Relaxed structures from a DFT study of interstitial O near the interface of amorphous Al2O3 on amorphous InGaZnO4

They can include metastable forms and reference structures, such as a clean host or a free molecule. Learned potentials proposed many of the starting structures, and made any amorphous part.

A periodic cell (Al52Ga20In20O159Zn20, charge +1, net moment 1 μB), relaxed in r2SCAN:
271
Lattice="11 0 0 0 11 0 0 0 25.6374" pbc="T T T"
O 7.599 9.491 0.245
Ga 8.299 3.744 0.334
O 0.282 9.921 0.258
In 2.585 3.962 0.519
O 5.713 7.188 0.646
Zn 6.934 0.251 0.691
Zn 3.556 0.546 0.688
Ga 5.71 5.31 1.093
O 8.988 5.325 1.08
In 3.594 7.527 1.097
O 1.406 7.724 1.135
In 9.429 9.098 1.1
O 5.879 3.231 1.191
In 10.966 6.146 1.164
O 3.857 5.397 1.338
O 3.093 2.208 1.641
O 9.083 2.659 1.631
O 3.367 9.813 1.599
Zn 10.99 2.89 1.661
O 0.412 0.969 1.768
Zn 1.492 9.651 1.847
O 0.942 4.473 2.178
O 5.83 0.292 2.346
O 9.671 7.523 2.547
O 8.832 10.577 2.549
Ga 5.836 2.113 2.589
O 6.431 5.572 2.871
Zn 8.474 5.795 2.941
Ga 10.407 0.306 3.148
O 4.365 7.72 3.093
Ga 2.878 2.033 3.441
Zn 8.883 2.858 3.543
O 0.435 9.718 3.499
In 4.342 9.902 3.48
O 1.115 6.727 3.692
O 7.183 2.078 3.853
O 4.627 2.699 3.89
Zn 5.025 4.711 3.976
Ga 1.372 4.885 3.961
Ga 10.778 7.964 3.972
O 2.96 0.37 4.163
In 7.465 10.94 4.236
O 9.368 4.555 4.254
Zn 2.934 7.131 4.273
In 6.092 7.351 4.311
O 1.663 3.018 4.356
O 10.127 1.466 4.548
O 6.088 9.419 4.484
O 3.239 5.198 4.562
Zn 1.653 10.172 5.005
O 7.97 6.929 5.052
O 3.022 8.841 5.128
Ga 5.737 2.435 5.506
O 6.195 4.244 5.541
Zn 0.128 2.954 5.631
O 8.828 10.13 5.637
O 10.704 8.126 5.766
O 0.862 4.92 5.876
O 6.633 0.939 6.006
In 8.313 5.009 5.967
O 5.078 6.825 6.116
In 2.805 4.077 6.367
O 4.14 2.361 6.57
In 9.87 0.559 6.699
Zn 0.328 6.543 6.732
In 8.739 8.263 6.655
O 0.936 10.751 6.709
In 3.923 8.303 6.939
Zn 2.742 0.933 7.044
O 9.713 2.687 7.038
O 1.508 2.574 7.165
Zn 5.663 5.392 7.341
O 4.195 10.401 7.319
O 9.451 6.283 7.396
O 1.796 7.673 7.607
In 6.394 10.831 7.708
O 7.431 4.457 7.798
O 7.034 8.816 7.801
Ga 0.855 9.286 7.862
O 3.993 4.535 8.069
O 8.435 0.434 8.296
In 8.039 2.571 8.484
Ga 4.37 2.713 8.527
O 10.149 8.974 8.508
O 6.03 1.898 8.638
In 0.221 3.094 8.741
Zn 8.529 5.558 9.007
O 10.964 1.037 9.147
O 3.303 1.184 9.066
O 4.195 8.323 9.065
O 5.939 6.124 9.249
Ga 3.86 10.229 9.205
O 1.954 9.779 9.349
Zn 2.25 7.65 9.582
In 6.305 8.165 9.639
O 9.429 3.843 9.651
O 5.646 10.404 9.881
Zn 1.607 0.605 9.996
O 1.574 3.909 10.101
Ga 9.976 7.97 10.078
In 9.429 0.18 10.241
Ga 4.653 5.28 10.223
O 8.316 7.104 10.204
O 4.487 3.418 10.389
O 0.483 7.002 10.434
Zn 6.008 1.324 10.537
O 7.932 1.649 10.6
O 3.166 6.379 10.738
Ga 2.848 3.034 11.203
O 9.732 9.398 11.285
O 2.206 1.391 11.632
In 9.042 3.028 11.638
In 1.27 5.435 11.611
O 3.4 9.287 11.8
Zn 7.454 6.358 11.906
Ga 4.235 7.474 11.942
O 10.322 1.276 12.022
O 5.398 5.883 11.958
O 5.917 8.432 11.972
O 5.178 1.203 12.246
Zn 5.034 10.293 12.288
O 10.852 3.74 12.38
O 8.147 4.681 12.465
O 2.748 4.212 12.611
Ga 0.941 1.184 12.939
Ga 9.77 8.89 13.084
O 8.288 7.722 13.205
Ga 2.3 9.051 13.282
Zn 4.341 4.894 13.389
O 3.252 7.286 13.476
O 0.506 8.274 13.475
O 0.418 5.6 13.613
Ga 5.919 2.019 13.662
O 7.798 2.228 13.663
Ga 6.694 8.431 13.787
O 1.614 10.731 13.809
O 5.858 3.831 13.995
O 9.834 10.665 14.008
Al 7.7 4.101 14.059
O 6.254 10.182 14.057
Al 0.037 3.975 14.206
O 0.726 2.325 14.35
Al 0.583 6.963 14.68
O 9.374 3.718 14.944
O 9.22 9.582 14.859
In 9.205 1.387 14.997
O 7.466 5.566 15.087
O 3.105 9.194 15.076
O 5.738 7.578 15.236
O 4.126 5.666 15.348
Al 3.636 7.478 15.307
O 5.327 1.44 15.357
Al 1.943 10.43 15.558
O 1.969 6.722 15.685
Al 6.179 10.909 15.661
O 3.045 3.351 15.792
O 10.246 7.158 15.791
Al 5.815 5.67 15.851
O 0.673 4.239 15.985
Al 1.383 2.476 16.09
Al 2.476 5.021 16.072
Al 8.641 6.459 16.104
O 7.798 0.37 16.243
O 2.222 0.959 16.299
O 0.518 9.655 16.349
Al 4.583 2.729 16.399
Al 9.889 8.864 16.43
O 8.184 8.162 16.469
O 10.536 1.908 16.617
Al 9.782 3.587 16.799
O 5.734 4.062 16.771
O 5.546 9.725 16.791
Al 6.493 8.173 16.958
O 8.06 2.805 17.312
O 8.905 5.13 17.258
O 3.937 7.654 17.291
O 6.6 6.335 17.416
Al 7.234 4.327 17.677
O 2.787 10.178 17.737
Al 7.855 1.143 17.841
O 2.498 5.199 17.843
O 4.293 1.918 17.925
Al 4.223 9.291 17.873
O 1.55 2.584 18.057
Al 1.082 9.602 18.053
Al 2.646 1.047 18.151
Al 2.728 6.861 18.352
O 10.137 9.076 18.404
O 1.361 7.952 18.549
O 10.33 3.522 18.565
O 6.45 0.501 18.669
Al 10.881 1.778 18.651
Al 1.171 4.292 18.701
O 6.708 8.473 18.735
O 0.859 0.189 18.82
O 9.307 0.796 18.771
O 0.122 5.74 18.897
Al 7.193 6.775 19.192
Al 9.45 5.056 19.268
Al 10.709 7.42 19.279
O 7.469 4.745 19.38
O 8.943 6.849 19.353
Al 5.099 1.505 19.496
Al 9.475 10.27 19.634
O 4.547 9.331 19.659
Al 6.367 9.944 19.83
O 3.327 0.892 19.904
O 3.444 6.727 19.962
O 0.457 1.906 20.444
O 1.888 4.231 20.376
O 5.934 6.377 20.383
O 5.988 2.794 20.458
O 7.999 10.138 20.506
Al 0.981 0.187 20.715
Al 6.142 4.615 20.833
Al 4.838 7.754 20.774
O 2.072 9.749 20.843
O 5.559 0.345 20.899
O 9.774 4.72 20.98
O 0.121 7.479 20.999
O 10.463 10.319 21.048
Al 3.755 10.469 20.968
Al 2.951 5.47 21.098
Al 1.294 2.979 21.506
O 6.203 8.774 21.471
O 4.375 4.557 21.657
Al 6.6 1.654 21.838
Al 1.671 8.175 21.794
Al 0.06 5.786 21.853
O 3.611 8.245 22.026
O 1.824 6.283 22.181
Al 7.595 9.607 22.153
O 8.267 2.338 22.259
O 7.19 4.854 22.326
Al 8.87 4.192 22.424
O 0.995 0.465 22.521
O 2.69 2.445 22.523
O 0.442 3.973 22.656
O 3.861 10.924 22.775
Al 4.139 3.36 22.946
Al 10.607 10.235 22.87
O 6.989 0.098 23.009
O 9.07 9.077 22.994
O 5.611 2.394 23.139
O 9.794 5.95 23.12
Al 2.459 0.841 23.323
O 0.772 8.862 23.283
O 5.028 6.441 23.584
Al 6.582 5.768 23.732
Al 4.158 7.915 23.656
Al 9.285 7.471 23.794
Al 5.351 10.836 23.755
Al 8.714 1.723 23.884
O 10.005 0.526 24.183
O 9.316 3.541 24.212
O 7.584 7.178 24.203
O 5.38 9.13 24.26
Al 0.104 3.932 24.354
O 4.069 3.483 24.707
O 2.841 8.063 24.778
O 2.142 0.529 24.981
Al 5.723 2.653 25.041
Al 1.055 8.407 25.029
O 6.699 4.611 25.108
O 5.2 0.818 25.237
O 7.51 1.951 25.189
O 1.012 5.15 25.216
Al 6.579 8.24 25.222
O 10.276 7.679 25.25
O 0.573 2.572 25.363
Al 0.441 0.746 25.531

A periodic cell (Al52Ga20In20O159Zn20, charge +2), relaxed in r2SCAN:
271
Lattice="11 0 0 0 11 0 0 0 25.6374" pbc="T T T"
O 7.587 9.482 0.231
Ga 8.3 3.754 0.292
O 0.291 9.921 0.254
In 2.586 3.952 0.499
Zn 6.958 0.247 0.701
Zn 3.57 0.532 0.688
O 5.715 7.182 0.668
Ga 5.701 5.296 1.089
O 8.982 5.321 1.097
In 3.586 7.509 1.091
In 9.422 9.093 1.063
O 5.871 3.233 1.183
In 10.964 6.15 1.177
O 1.401 7.722 1.151
O 3.848 5.382 1.339
O 3.1 2.202 1.64
O 9.098 2.712 1.625
Zn 0.009 2.896 1.645
O 3.354 9.805 1.601
O 0.408 0.978 1.75
Zn 1.476 9.641 1.856
O 0.933 4.48 2.187
O 5.827 0.287 2.364
O 9.636 7.543 2.548
O 8.786 10.622 2.457
Ga 5.795 2.119 2.578
O 6.398 5.552 2.884
Zn 8.447 5.819 2.953
Ga 10.365 0.304 3.091
O 4.299 7.689 3.106
Ga 2.845 2.022 3.432
Zn 8.842 2.873 3.524
O 0.388 9.727 3.501
In 4.281 9.875 3.492
O 1.032 6.717 3.732
O 7.149 2.094 3.843
O 4.592 2.694 3.892
Zn 4.97 4.7 3.972
Ga 1.327 4.872 3.978
Ga 10.716 7.987 3.994
In 7.371 10.912 4.136
O 2.917 0.361 4.158
O 9.339 4.556 4.252
Zn 2.855 7.125 4.264
In 6.035 7.318 4.307
O 1.635 3.002 4.357
O 10.092 1.469 4.489
O 6.022 9.38 4.481
O 3.192 5.196 4.577
O 7.931 6.904 5.023
Zn 1.601 10.204 5.019
O 2.947 8.835 5.129
Ga 5.712 2.406 5.493
O 8.765 10.045 5.473
Zn 0.112 2.925 5.636
O 6.15 4.228 5.551
O 10.652 8.122 5.805
O 0.823 4.876 5.899
O 6.575 0.876 5.951
In 8.266 4.992 5.956
O 5.068 6.811 6.146
In 2.776 4.024 6.366
In 9.748 0.535 6.486
O 4.127 2.307 6.574
In 8.652 8.243 6.62
Zn 0.265 6.498 6.729
O 0.802 10.738 6.707
In 3.856 8.27 6.928
O 9.698 2.626 7.017
Zn 2.723 0.893 7.086
O 1.48 2.494 7.153
O 4.125 10.366 7.348
Zn 5.623 5.357 7.367
O 9.383 6.28 7.396
O 1.729 7.63 7.589
In 6.3 10.809 7.68
O 7.404 4.422 7.79
O 7.007 8.807 7.823
Ga 0.763 9.232 7.81
O 3.967 4.487 8.037
O 8.396 0.398 8.137
In 8.061 2.534 8.49
Ga 4.373 2.679 8.518
O 6.046 1.857 8.629
O 10.067 9.003 8.562
In 0.216 3.048 8.738
Zn 8.509 5.495 9.018
O 4.152 8.263 9.039
O 3.284 1.157 9.104
O 5.893 6.052 9.288
O 1.876 9.739 9.277
Ga 3.803 10.158 9.261
O 10.876 1.143 9.53
O 9.424 3.81 9.624
Zn 2.224 7.575 9.555
In 6.268 8.097 9.64
O 5.621 10.368 9.881
Zn 1.577 0.513 10.012
O 1.656 3.854 9.996
In 9.305 10.926 9.983
Ga 9.949 7.871 10.076
O 8.287 7.017 10.232
Ga 4.642 5.226 10.329
O 0.461 6.907 10.345
O 4.529 3.362 10.364
Zn 6.067 1.363 10.546
O 8.031 1.527 10.574
O 3.148 6.362 10.785
Ga 2.864 2.938 11.13
O 9.678 9.335 11.241
O 2.188 1.321 11.64
In 1.189 5.301 11.556
O 3.343 9.344 11.561
In 9.216 2.859 11.65
O 5.864 8.368 11.899
Zn 7.5 6.21 11.964
Ga 4.197 7.429 11.977
O 5.355 5.833 12.059
Zn 5.056 10.257 12.065
O 5.236 1.16 12.227
O 10.918 3.737 12.284
O 8.028 4.438 12.383
O 2.824 4.15 12.502
O 10.175 1.043 12.638
Ga 0.982 1.246 12.984
Ga 9.727 8.917 13.036
Ga 2.18 9.179 12.985
O 8.248 7.717 13.194
O 0.515 8.295 13.261
Zn 4.378 4.663 13.422
O 3.242 7.678 13.527
O 0.722 5.628 13.629
Ga 6.641 8.403 13.748
Ga 5.98 1.794 13.752
O 7.812 2.074 13.881
O 1.617 10.7 13.87
O 5.851 3.625 14.037
O 6.018 10.11 13.977
Al 0.082 4.039 14.08
Al 7.695 3.964 14.06
O 0.917 2.456 14.32
O 9.477 9.962 14.499
Al 0.685 7.058 14.565
In 9.495 1.105 14.683
O 9.421 3.863 14.814
O 7.377 5.534 14.982
O 4.093 5.728 15.229
O 5.682 7.629 15.226
O 5.085 1.28 15.332
Al 3.687 7.594 15.33
O 3.478 9.534 15.26
Al 5.011 10.499 15.368
O 10.211 7.282 15.474
Al 1.958 10.435 15.64
O 2 6.91 15.696
O 3.052 3.425 15.792
Al 5.769 5.708 15.832
Al 8.683 6.433 15.861
O 0.672 4.302 15.988
Al 2.44 5.107 16.012
Al 9.758 9.032 16.011
Al 1.406 2.545 16.075
O 8.131 8.112 16.206
O 2.218 0.999 16.306
O 0.506 9.62 16.333
O 8.17 0.328 16.365
O 10.523 1.914 16.445
Al 4.562 2.724 16.37
Al 9.779 3.597 16.648
O 5.702 4.086 16.732
Al 6.538 8.226 16.94
O 5.547 9.755 16.866
O 8.911 5.186 17.128
O 8.755 10.288 17.057
O 8.033 2.845 17.216
O 3.948 7.67 17.289
O 6.562 6.364 17.392
Al 7.241 4.394 17.585
O 2.493 5.246 17.793
O 2.74 10.18 17.756
Al 7.902 1.264 17.936
O 4.277 1.933 17.917
Al 4.189 9.291 17.918
O 1.536 2.616 18.047
Al 0.982 9.597 18.09
Al 2.62 1.061 18.164
Al 2.739 6.882 18.34
O 10.319 3.562 18.467
Al 1.18 4.335 18.646
O 1.389 7.956 18.569
O 6.49 0.562 18.674
Al 10.907 1.854 18.711
O 6.779 8.501 18.715
O 10.249 9.124 18.663
O 0.86 0.245 18.829
O 9.326 0.981 18.928
O 0.133 5.765 18.935
Al 7.21 6.786 19.148
Al 9.455 5.059 19.231
O 7.487 4.754 19.312
O 8.958 6.844 19.346
Al 10.71 7.464 19.295
Al 5.105 1.533 19.475
O 4.575 9.345 19.671
Al 9.495 10.369 19.678
Al 6.403 9.976 19.802
O 3.334 0.914 19.908
O 3.488 6.744 19.94
O 1.916 4.263 20.338
O 5.972 6.397 20.368
O 0.495 1.957 20.471
O 5.997 2.815 20.452
O 8.006 10.194 20.521
Al 0.994 0.225 20.741
Al 6.165 4.631 20.795
Al 4.871 7.771 20.773
O 5.568 0.364 20.889
O 2.085 9.777 20.863
O 9.778 4.705 20.958
O 0.131 7.478 21.029
Al 3.777 10.501 20.97
Al 2.982 5.492 21.061
O 10.456 10.412 21.115
Al 1.353 3.027 21.499
O 6.226 8.786 21.478
O 4.397 4.589 21.649
Al 6.604 1.664 21.824
Al 0.065 5.768 21.846
Al 1.695 8.209 21.803
O 3.627 8.239 22.028
O 1.835 6.304 22.143
Al 7.617 9.626 22.151
O 8.273 2.342 22.252
O 7.197 4.86 22.306
Al 8.866 4.18 22.4
O 2.728 2.471 22.52
O 1.028 0.492 22.554
O 0.485 4.013 22.648
O 3.888 10.938 22.781
Al 4.172 3.389 22.937
Al 10.627 10.263 22.895
O 7.008 0.113 23.022
O 9.083 9.084 23.004
O 5.632 2.409 23.139
O 9.795 5.949 23.104
Al 2.496 0.87 23.332
O 0.787 8.875 23.291
O 5.037 6.439 23.616
Al 6.596 5.765 23.717
Al 4.161 7.913 23.658
Al 9.29 7.471 23.78
Al 5.371 10.831 23.762
Al 8.708 1.71 23.871
O 10.014 0.537 24.201
O 9.331 3.543 24.197
O 7.593 7.169 24.209
Al 0.115 3.945 24.34
O 5.374 9.125 24.27
O 4.083 3.49 24.702
O 2.838 8.041 24.78
O 2.164 0.54 24.988
Al 5.729 2.647 25.033
Al 1.058 8.402 25.03
O 6.709 4.612 25.101
O 5.22 0.816 25.247
O 7.527 1.961 25.197
O 1.009 5.161 25.224
O 10.281 7.668 25.245
Al 6.572 8.223 25.219
O 0.598 2.586 25.352
Al 0.457 0.752 25.515

A periodic cell (Al52Ga20In20O159Zn20, charge +2), relaxed in r2SCAN:
271
Lattice="11 0 0 0 11 0 0 0 25.6374" pbc="T T T"
O 7.586 9.483 0.229
O 0.285 9.913 0.249
Ga 8.304 3.752 0.295
In 2.59 3.956 0.506
Zn 6.951 0.245 0.707
Zn 3.552 0.543 0.685
O 5.717 7.187 0.674
Ga 5.703 5.3 1.087
O 8.986 5.321 1.096
In 3.589 7.517 1.095
O 1.403 7.723 1.15
In 9.42 9.095 1.06
O 5.851 3.23 1.181
In 10.969 6.146 1.178
O 3.851 5.387 1.346
O 9.105 2.71 1.625
Zn 0.019 2.889 1.645
O 3.35 9.82 1.612
O 0.405 0.967 1.746
O 3.083 2.204 1.652
Zn 1.473 9.649 1.851
O 0.938 4.477 2.193
O 5.832 0.298 2.378
O 9.639 7.545 2.541
O 8.785 10.625 2.456
Ga 5.798 2.132 2.586
O 6.403 5.56 2.879
Zn 8.449 5.827 2.946
Ga 10.362 0.309 3.094
O 4.304 7.705 3.106
Ga 2.843 2.037 3.448
Zn 8.86 2.889 3.524
O 0.392 9.735 3.499
In 4.277 9.892 3.503
O 1.045 6.724 3.72
O 7.159 2.125 3.839
O 4.593 2.711 3.898
Zn 4.968 4.72 3.959
Ga 1.335 4.883 3.984
Ga 10.727 7.989 3.978
In 7.368 10.937 4.13
O 2.921 0.381 4.187
O 9.359 4.574 4.25
Zn 2.865 7.136 4.271
In 6.04 7.338 4.3
O 1.636 3.02 4.378
O 10.108 1.489 4.487
O 6.024 9.4 4.49
O 3.199 5.209 4.587
O 7.933 6.919 5.016
Zn 1.598 10.206 5.023
O 2.948 8.846 5.133
Ga 5.707 2.447 5.502
O 6.152 4.267 5.548
O 8.772 10.085 5.464
Zn 0.133 2.963 5.667
O 10.653 8.143 5.782
O 6.574 0.917 5.941
O 0.841 4.922 5.914
In 8.298 5.018 5.955
O 5.052 6.838 6.131
In 2.788 4.085 6.405
In 9.765 0.568 6.474
O 4.136 2.372 6.603
In 8.663 8.273 6.592
Zn 0.281 6.551 6.736
O 0.828 10.783 6.717
In 3.867 8.303 6.936
O 9.719 2.658 7.03
Zn 2.728 0.948 7.078
O 1.498 2.556 7.195
Zn 5.653 5.391 7.328
O 4.129 10.407 7.312
O 9.396 6.319 7.401
O 1.735 7.693 7.609
In 6.323 10.836 7.653
O 7.42 4.444 7.774
O 7.021 8.836 7.784
Ga 0.804 9.31 7.855
O 8.412 0.432 8.119
O 3.998 4.544 8.081
In 8.063 2.56 8.489
O 6.055 1.89 8.648
Ga 4.386 2.71 8.561
O 10.091 9.06 8.552
In 0.219 3.078 8.784
Zn 8.492 5.538 9.011
O 3.302 1.173 9.107
O 4.169 8.33 9.056
O 5.922 6.127 9.216
Ga 3.847 10.232 9.218
O 1.921 9.776 9.336
O 10.918 1.152 9.536
O 9.402 3.842 9.64
Zn 2.22 7.637 9.578
In 6.289 8.172 9.63
O 5.671 10.393 9.817
O 1.63 3.925 10.045
Ga 9.964 7.909 10.045
In 9.332 10.948 9.953
Zn 1.618 0.544 10.086
Ga 4.618 5.291 10.206
O 8.289 7.098 10.194
O 4.499 3.426 10.383
O 0.459 6.947 10.38
Zn 6.094 1.271 10.546
O 8.046 1.528 10.564
O 3.158 6.411 10.74
Ga 2.854 3.034 11.191
O 9.783 9.376 11.224
In 1.189 5.373 11.612
O 2.169 1.419 11.68
In 9.134 2.926 11.664
O 3.408 9.341 11.799
O 5.408 5.903 11.921
Zn 7.464 6.32 11.904
Ga 4.238 7.503 11.929
O 5.935 8.445 11.952
O 5.186 1.224 12.213
O 10.895 3.738 12.322
O 8.143 4.628 12.399
Zn 5.035 10.315 12.355
O 2.794 4.252 12.558
O 10.137 1.259 12.733
Ga 0.974 1.272 13.041
Ga 9.836 8.848 12.982
O 8.343 7.749 13.2
Ga 2.323 9.098 13.298
Zn 4.332 4.957 13.387
O 0.551 8.27 13.441
O 3.304 7.334 13.488
Ga 5.874 2.08 13.645
O 7.731 2.252 13.657
O 0.541 5.641 13.661
Ga 6.73 8.44 13.775
O 1.552 10.74 13.862
O 5.845 3.897 13.983
Al 7.72 4.097 14.024
O 6.255 10.185 14.027
Al 0.074 4.016 14.134
O 9.756 10.304 14.19
O 0.98 2.503 14.355
Al 0.644 7.003 14.701
In 9.292 1.372 14.795
O 9.415 3.729 14.877
O 7.5 5.566 15.063
O 3.136 9.235 15.077
O 9.001 9.565 15.139
O 5.793 7.586 15.226
O 5.282 1.442 15.316
O 4.143 5.697 15.349
Al 3.679 7.512 15.319
Al 1.949 10.437 15.603
Al 6.183 10.935 15.624
O 2.012 6.784 15.736
O 3.073 3.398 15.844
Al 5.84 5.636 15.827
O 10.273 7.181 15.768
O 7.799 0.474 16.142
Al 1.423 2.52 16.104
O 0.667 4.282 16.058
Al 2.48 5.057 16.091
Al 8.695 6.428 16.078
O 2.242 0.979 16.311
Al 4.595 2.727 16.399
O 0.529 9.625 16.38
O 10.559 1.898 16.519
O 8.218 8.052 16.631
Al 9.9 8.815 16.551
Al 9.823 3.581 16.745
O 5.773 4.029 16.735
O 5.602 9.735 16.777
Al 6.494 8.134 16.968
O 8.932 5.125 17.248
O 8.097 2.82 17.313
O 3.989 7.685 17.293
O 6.558 6.289 17.431
Al 7.254 4.33 17.664
O 2.812 10.179 17.727
Al 7.895 1.152 17.785
O 4.325 1.905 17.92
O 2.524 5.222 17.863
Al 4.272 9.324 17.869
O 1.566 2.579 18.067
Al 1.12 9.593 18.077
Al 2.671 1.054 18.151
Al 2.771 6.883 18.346
O 10.158 9.055 18.448
O 10.348 3.507 18.541
Al 10.905 1.773 18.643
O 1.384 7.945 18.58
O 6.5 0.504 18.653
O 9.339 0.773 18.726
Al 1.184 4.296 18.677
O 0.884 0.182 18.829
O 6.689 8.452 18.752
O 0.129 5.732 18.919
Al 7.203 6.755 19.188
Al 9.458 5.03 19.259
Al 10.717 7.408 19.299
O 7.484 4.736 19.377
O 8.956 6.832 19.38
Al 5.137 1.507 19.482
Al 9.491 10.277 19.639
O 4.563 9.352 19.662
Al 6.391 9.948 19.825
O 3.353 0.902 19.902
O 3.481 6.734 19.957
O 0.462 1.899 20.448
O 1.901 4.231 20.363
O 5.962 6.376 20.407
O 5.999 2.797 20.462
O 8.018 10.137 20.511
Al 0.995 0.184 20.719
Al 6.159 4.612 20.828
Al 4.863 7.761 20.768
O 5.59 0.351 20.892
O 2.097 9.752 20.852
O 9.786 4.694 20.978
O 0.135 7.468 21.018
Al 3.779 10.486 20.961
Al 2.974 5.467 21.073
O 10.481 10.307 21.051
Al 1.312 2.98 21.492
O 6.212 8.784 21.484
O 4.388 4.56 21.661
Al 6.607 1.655 21.833
Al 1.7 8.179 21.799
Al 0.073 5.756 21.855
O 3.626 8.224 22.031
O 1.837 6.279 22.158
Al 7.61 9.607 22.156
O 8.274 2.328 22.257
O 7.198 4.84 22.331
Al 8.871 4.17 22.414
O 1.003 0.456 22.529
O 2.703 2.436 22.512
O 0.472 3.976 22.654
O 3.883 10.924 22.772
Al 4.148 3.353 22.937
Al 10.621 10.225 22.869
O 7.011 0.099 23.024
O 9.084 9.068 22.995
O 5.62 2.385 23.144
O 9.805 5.936 23.118
Al 2.474 0.835 23.315
O 0.786 8.853 23.285
O 5.035 6.431 23.633
Al 6.593 5.759 23.728
Al 4.162 7.905 23.661
Al 9.293 7.458 23.785
Al 5.366 10.827 23.761
Al 8.703 1.694 23.878
O 10.009 0.517 24.185
O 9.325 3.53 24.207
O 7.593 7.167 24.208
Al 0.112 3.931 24.346
O 5.374 9.121 24.267
O 4.071 3.472 24.701
O 2.841 8.046 24.784
O 2.151 0.522 24.975
Al 5.72 2.636 25.038
Al 1.059 8.397 25.029
O 6.711 4.611 25.114
O 7.519 1.952 25.201
O 1.009 5.147 25.227
O 10.282 7.663 25.247
Al 6.572 8.222 25.218
O 5.211 0.805 25.252
O 0.59 2.57 25.353
Al 0.446 0.74 25.508
